Relaxed structures: Fm-3m SrF2(111) on R3m Sb2TeSe2(0001)

1 cell of SrF2(111) on 1 of Sb2TeSe2(0001), with [1-10] along [1-210]; the film is strained by +0.8% and +0.8% in the plane and −0.6% along its normal. The learned potential PET-MAD placed the film on the substrate, for up to three pairs of terminations. DFT then relaxed up to 6 Å on each side of the interface, with the rest of the substrate held and the rest of the film rigid, and the same atoms of each slab alone.

The interface (12 F, 6 Sb, 6 Se, 6 Sr and 3 Te atoms), relaxed in r2SCAN+rVV10:
33
Lattice="4.1135 0 0 -2.0567 3.5624 0 0 0 61.44" pbc="T T F"
Se 0.005 2.375 6.829
Sb -2.054 3.562 8.324
Se 2.062 1.19 10.155
Sb 0 2.375 12.004
Te 0 0 13.773
Se 2.057 1.188 16.761
Sb 0 2.375 18.268
Se 0 0 20.075
Sb 2.057 1.188 21.922
Te 0 2.375 23.692
Se 0 0 26.68
Sb 2.057 1.188 28.187
Se -0.005 2.379 30.024
Sb 2.051 3.557 31.853
Te 2.051 1.188 33.612
F -0.021 2.528 36.487
Sr 2.034 1.343 37.28
F -0.022 0.155 38.109
F 2.035 1.344 39.752
Sr -0.022 0.157 40.572
F -0.022 2.532 41.391
F -0.022 0.157 43.066
Sr -0.022 2.532 43.885
F 2.035 1.345 44.704
F -0.022 2.532 46.379
Sr 2.035 1.345 47.198
F -0.022 0.157 48.017
F 2.035 1.345 49.692
Sr -0.025 0.158 50.514
F -0.021 2.534 51.34
F -0.019 0.157 52.984
Sr -0.021 2.531 53.808
F 2.038 1.347 54.605

The strained slab of Fm-3m SrF2(111) alone (12 F and 6 Sr atoms), relaxed in r2SCAN+rVV10:
18
Lattice="4.1135 0 0 -2.0567 3.5624 0 0 0 32" pbc="T T F"
F -0.017 2.529 6.935
Sr 2.037 1.342 7.732
F -0.019 0.155 8.558
F 2.035 1.346 10.2
Sr -0.023 0.159 11.028
F -0.021 2.536 11.85
F -0.022 0.161 13.526
Sr -0.022 2.536 14.345
F 2.035 1.348 15.163
F -0.022 2.536 16.839
Sr 2.035 1.348 17.658
F -0.021 0.161 18.476
F 2.035 1.348 20.152
Sr -0.024 0.161 20.973
F -0.02 2.537 21.8
F -0.018 0.161 23.444
Sr -0.02 2.535 24.267
F 2.039 1.35 25.065
